Relaxed structures: CdS0.625Te0.375/CdSe on GaSb(110)

Each layer is strained to the substrate's lattice, and an alloy is one quasirandom cell.

A superlattice of the two layers (Cd64S20Se32Te12), relaxed in r2SCAN:
128
Lattice="8.6394 0 0 0 12.218 0 0 0 34.5803" pbc="T T T"
Cd 4.329 5.843 0.928
S 6.523 4.535 1.015
S 2.133 10.739 1.031
Cd 0.148 0.108 1.124
S 2.128 4.537 1.078
Te 6.494 10.741 1.068
Cd 4.158 0.064 1.206
Cd 0.008 6.002 1.15
Cd 6.478 2.942 3.011
Te 4.266 7.556 3.118
Cd 2.004 9.205 3.052
S 0.05 1.647 3.155
S 4.263 1.646 3.219
Cd 2.15 3.118 3.208
S 0.079 7.518 3.236
Cd 6.654 8.996 3.242
Cd 4.14 5.904 5.343
Cd 4.308 0.303 5.415
Cd 0.001 0.382 5.378
S 2.07 4.462 5.394
Te 6.54 4.484 5.356
Cd 0.155 6.178 5.428
Te 2.115 10.787 5.365
Te 6.515 10.795 5.384
Cd 6.649 9.027 7.549
S 0.052 1.632 7.603
S 4.267 1.63 7.619
Cd 2.148 3.097 7.564
S 0.073 7.536 7.613
Te 4.272 7.554 7.574
Cd 6.487 2.93 7.681
Cd 2.016 9.214 7.685
Cd 4.165 0.103 9.7
Cd 0.139 0.17 9.698
S 2.109 4.506 9.699
S 6.556 4.499 9.687
Cd 4.339 5.754 9.703
Cd 0.016 6.014 9.703
S 2.115 10.789 9.685
Te 6.508 10.767 9.734
Cd 6.488 2.933 11.691
Cd 2.016 9.199 11.675
S 0.056 1.645 11.785
S 4.265 1.64 11.774
Cd 2.15 3.113 11.843
S 0.074 7.523 11.802
Te 4.269 7.537 11.847
Cd 6.647 9.007 11.911
Cd 4.311 0.294 13.965
Cd 0 0.384 14
S 2.069 4.454 14.032
Te 6.545 4.48 14.022
Cd 0.152 6.181 14.002
Te 2.113 10.792 13.976
Cd 4.145 5.89 14.09
Te 6.519 10.8 14.057
S 4.286 1.585 16.184
Cd 2.15 3.029 16.174
S 0.042 7.577 16.166
S 0.026 1.589 16.25
Cd 6.476 2.91 16.335
Te 4.299 7.603 16.279
Cd 6.651 9.111 16.276
Cd 2.009 9.197 16.276
Cd 4.315 0.038 18.226
Cd 8.635 0.075 18.305
Cd 0.007 6.116 18.278
Se 2.129 4.527 18.358
Se 6.516 4.535 18.424
Se 2.137 10.749 18.399
Se 6.495 10.736 18.364
Cd 4.319 5.993 18.538
Se 4.322 1.5 20.469
Se 8.636 1.505 20.539
Cd 2.155 3.022 20.537
Se 8.634 7.637 20.462
Cd 2.154 9.172 20.535
Cd 6.482 9.194 20.518
Cd 6.484 3.03 20.593
Se 4.323 7.652 20.593
Cd 0.002 6.122 22.649
Cd 4.317 0.005 22.663
Se 2.158 4.58 22.68
Se 6.48 4.59 22.723
Cd 4.315 6.112 22.737
Se 2.162 10.684 22.71
Se 6.475 10.689 22.697
Cd 0.001 12.205 22.701
Se 4.317 1.525 24.842
Se 0.003 7.624 24.841
Se 0.001 1.527 24.856
Cd 2.157 3.06 24.851
Cd 6.48 3.053 24.877
Se 4.316 7.64 24.886
Cd 2.155 9.167 24.879
Cd 6.483 9.157 24.853
Cd 0.002 0.009 27.023
Cd 4.317 0.012 27.022
Se 2.155 4.567 27.027
Se 6.483 4.575 27.041
Cd 0.003 6.113 27.023
Cd 4.316 6.092 27.025
Se 2.158 10.697 27.039
Se 6.48 10.704 26.997
Se 4.322 1.511 29.212
Se 8.637 1.511 29.201
Cd 2.158 3.036 29.191
Cd 6.481 3.046 29.203
Se 0.001 7.641 29.193
Se 4.319 7.656 29.154
Cd 2.157 9.181 29.21
Cd 6.483 9.177 29.152
Se 2.16 4.588 31.333
Cd 4.312 6.121 31.292
Se 6.474 10.683 31.323
Cd 4.318 0.013 31.408
Se 6.478 4.592 31.352
Cd 0.006 6.12 31.366
Se 2.167 10.679 31.397
Cd 0.003 12.203 31.369
Cd 6.472 9.065 33.418
Se 0.025 1.566 33.496
Cd 2.154 3.12 33.53
Cd 6.488 3.065 33.516
Se 4.288 7.574 33.485
Se 4.297 1.563 33.574
Se 0.028 7.581 33.582
Cd 2.165 9.172 33.578
